Relaxed surfaces of ScSnSr (I4/mmm)

Miller indices refer to the conventional cell with roughly a = 4.7 Å, c = 17.3 Å. A slab's termination, or an adsorbate's site, needn't be the most stable one. Unless it was free, the lattice is the bulk crystal's, which may come from another functional.

A (001) slab (4 Sc, 4 Sn and 4 Sr atoms), relaxed in r2SCAN:
12
Lattice="4.6833 0 0 0 4.6833 0 0 0 29.8431" pbc="T T F"
Sr 0 0 7.735
Sn 2.342 2.342 8.628
Sc 2.342 0 10.636
Sc 0 2.342 10.636
Sn 2.342 2.342 12.648
Sr 0 0 13.59
Sr 2.342 2.342 16.253
Sn 0 0 17.195
Sc 2.342 0 19.207
Sc 0 2.342 19.207
Sn 0 0 21.215
Sr 2.342 2.342 22.109

A (001) slab with Sr2 beyond the crystal's formula (2 Sc, 2 Sn and 4 Sr atoms), relaxed in r2SCAN:
8
Lattice="4.6833 0 0 0 4.6833 0 0 0 26.6103" pbc="T T F"
Sr 0 0 7.793
Sr 2.342 2.342 10.403
Sn 0 0 11.297
Sc 2.342 0 13.305
Sc 0 2.342 13.305
Sn 0 0 15.313
Sr 2.342 2.342 16.208
Sr 0 0 18.817

A (001) slab with Sr2 beyond the crystal's formula (8 Sc, 8 Sn and 10 Sr atoms), relaxed in r2SCAN:
26
Lattice="4.6833 0 0 0 9.3666 0 0 0 35.1615" pbc="T T F"
Sr 0 9.365 7.848
Sr 2.342 2.407 10.398
Sr 2.342 6.959 10.398
Sn 0 0 11.257
Sn 0 4.683 11.323
Sc 2.342 0 13.297
Sc 0 2.335 13.298
Sc 2.342 4.684 13.318
Sc 0 7.032 13.299
Sn 0 -0.001 15.3
Sn 0 4.684 15.308
Sr 2.342 2.341 16.252
Sr 2.342 7.025 16.254
Sr 0 0 18.908
Sr 0 4.684 18.91
Sn 2.342 2.341 19.853
Sn 2.342 7.026 19.861
Sc 0 2.341 21.844
Sc 2.342 4.69 21.863
Sc 0 7.025 21.865
Sc 2.342 9.36 21.863
Sn 2.342 2.342 23.838
Sn 2.342 7.025 23.905
Sr 0 0.065 24.764
Sr 0 4.618 24.764
Sr 2.342 7.027 27.314

A (001) slab with Sc4Sn2 beyond the crystal's formula (10 Sc, 8 Sn and 6 Sr atoms), relaxed in r2SCAN:
24
Lattice="4.6833 0 0 0 9.3666 0 0 0 29.8431" pbc="T T F"
Sr 0 0 7.708
Sc 0 4.684 8.323
Sn 2.342 2.513 8.55
Sn 2.342 6.854 8.552
Sc 2.342 0 10.623
Sc 0 2.332 10.622
Sc 0 7.035 10.625
Sc 2.342 4.683 10.682
Sn 2.342 2.33 12.637
Sn 2.342 7.036 12.64
Sr 0 0.005 13.589
Sr 0 4.679 13.611
Sr 2.342 7.03 16.232
Sr 2.342 2.337 16.254
Sn 0 0.012 17.206
Sn 0 4.672 17.203
Sc 2.342 0.01 19.221
Sc 0 2.341 19.22
Sc 2.342 4.673 19.218
Sc 0 7.025 19.162
Sn 0 4.854 21.291
Sn 0 9.195 21.293
Sc 2.342 7.024 21.52
Sr 2.342 2.342 22.135
